Relaxed structures: I4/mmm In(110) on C2/m Nb2Se(100)

9 cells of In(110) on 3 of Nb2Se(100), with [1-1-1] along [011]; the film is strained by −0.3% and −3.4% in the plane and +4.2% along its normal. The learned potential PET-MAD placed the film on the substrate, for up to three pairs of terminations. DFT then relaxed up to 6 Å on each side of the interface, with the rest of the substrate held and the rest of the film rigid, and the same atoms of each slab alone.

The interface (In45Nb48Se24), relaxed in r2SCAN+rVV10:
117
Lattice="3.4264 9.3116 0 -10.2791 0 0 0 0 38.4" pbc="T T F"
Se -8.566 2.308 7.231
Se -5.139 2.308 7.231
Se -1.713 2.308 7.231
Nb -6.854 4.332 7.383
Nb -3.428 4.332 7.383
Nb -0.001 4.332 7.383
Nb -5.138 6.531 7.731
Nb -1.711 6.531 7.731
Nb 1.715 6.531 7.731
Se -6.853 8.538 8.095
Se -3.427 8.538 8.095
Se 0 8.538 8.095
Nb -6.851 1.603 9.215
Nb -3.425 1.603 9.215
Nb 0.002 1.603 9.215
Nb -8.565 3.943 9.586
Nb -5.139 3.943 9.586
Nb -1.712 3.943 9.586
Nb -6.852 6.265 9.883
Nb -3.426 6.265 9.883
Nb 0.001 6.265 9.883
Nb -5.141 8.632 10.172
Nb -1.714 8.632 10.172
Nb 1.712 8.632 10.172
Se -8.566 1.712 11.223
Se -5.139 1.712 11.223
Se -1.713 1.712 11.223
Nb -6.853 3.658 12.005
Nb -3.426 3.658 12.005
Nb 0 3.658 12.005
Nb -5.14 5.97 12.029
Nb -1.713 5.97 12.029
Nb 1.713 5.97 12.029
Se -6.853 7.956 12.156
Se -3.426 7.956 12.156
Se 0 7.956 12.156
Se -6.853 1.972 14.265
Se -3.426 1.972 14.265
Se 0 1.972 14.265
Nb -8.566 3.958 14.392
Nb -5.14 3.958 14.392
Nb -1.713 3.958 14.392
Nb -6.853 6.27 14.416
Nb -3.426 6.27 14.416
Nb 0 6.27 14.416
Se -5.14 8.214 15.154
Se -1.713 8.213 15.16
Se 1.713 8.212 15.162
Nb -8.575 1.316 16.218
Nb -5.138 1.32 16.217
Nb -1.71 1.32 16.217
Nb -6.861 3.66 16.598
Nb -3.422 3.655 16.601
Nb -0.001 3.66 16.606
Nb -5.143 5.942 16.822
Nb -1.712 5.942 16.823
Nb 1.712 5.945 16.829
Nb -6.841 8.281 17.15
Nb -3.429 8.276 17.152
Nb 0 8.278 17.158
Se -6.857 1.355 18.259
Se -3.416 1.355 18.268
Se 0.006 1.36 18.272
Nb -8.57 3.317 18.832
Nb -5.154 3.299 18.797
Nb -1.701 3.313 18.828
Nb -6.839 5.642 19.147
Nb -3.416 5.631 19.113
Nb 0.001 5.661 19.145
Se -5.131 7.627 19.123
Se -1.724 7.642 19.113
Se 1.727 7.637 19.107
In -5.264 0.857 21.183
In -8.636 0.98 21.241
In -3.502 3.567 21.235
In -6.841 3.625 21.312
In -1.661 1.013 21.364
In 0.053 3.821 21.383
In 0.031 7.008 21.898
In -3.481 6.487 21.951
In -6.912 6.668 21.953
In -4.887 8.36 23.73
In -6.915 1.786 23.906
In -4.161 0.231 23.957
In 0.164 2.249 23.993
In -5.646 4.693 24.001
In 2.21 8.604 23.972
In -2.823 3.256 24.057
In 1.372 5.309 24.134
In -1.728 6.439 24.305
In -9.182 0.226 26.408
In -1.948 1.26 26.408
In -4.994 2.295 26.408
In -8.04 3.33 26.408
In -0.806 4.364 26.408
In -3.852 5.399 26.408
In -6.897 6.434 26.408
In 0.336 7.468 26.408
In -2.71 8.503 26.408
In -4.045 0.218 28.8
In -7.09 1.253 28.8
In 0.143 2.287 28.8
In -2.902 3.322 28.8
In -5.948 4.356 28.8
In 1.285 5.391 28.8
In -1.76 6.426 28.8
In -4.806 7.46 28.8
In 2.427 8.495 28.8
In -9.184 0.22 31.206
In -1.951 1.254 31.206
In -4.996 2.289 31.206
In -8.042 3.324 31.206
In -0.808 4.358 31.206
In -3.854 5.393 31.206
In -6.9 6.427 31.206
In 0.334 7.462 31.206
In -2.712 8.497 31.206

The strained slab of I4/mmm In(110) alone (In45), relaxed in r2SCAN+rVV10:
45
Lattice="3.4264 9.3116 0 -10.2791 0 0 0 0 23.04" pbc="T T F"
In -9.112 0.25 6.709
In -1.879 1.284 6.709
In -4.924 2.319 6.709
In -7.97 3.354 6.709
In -0.737 4.388 6.709
In -3.782 5.423 6.709
In -6.828 6.458 6.709
In 0.406 7.492 6.709
In -2.64 8.527 6.709
In -3.971 0.252 9.159
In -7.017 1.286 9.159
In 0.216 2.321 9.159
In -2.829 3.356 9.159
In -5.875 4.39 9.159
In 1.358 5.425 9.159
In -1.687 6.46 9.159
In -4.733 7.494 9.159
In 2.501 8.529 9.159
In -9.108 0.255 11.519
In -1.875 1.289 11.519
In -4.92 2.324 11.519
In -7.966 3.358 11.519
In -0.733 4.393 11.519
In -3.778 5.428 11.519
In -6.824 6.462 11.519
In 0.41 7.497 11.519
In -2.636 8.532 11.519
In -3.971 0.247 13.911
In -7.017 1.281 13.911
In 0.217 2.316 13.911
In -2.829 3.351 13.911
In -5.875 4.385 13.911
In 1.359 5.42 13.911
In -1.687 6.455 13.911
In -4.732 7.489 13.911
In 2.501 8.524 13.911
In -9.11 0.248 16.317
In -1.877 1.283 16.317
In -4.923 2.318 16.317
In -7.968 3.352 16.317
In -0.735 4.387 16.317
In -3.78 5.421 16.317
In -6.826 6.456 16.317
In 0.407 7.491 16.317
In -2.638 8.525 16.317
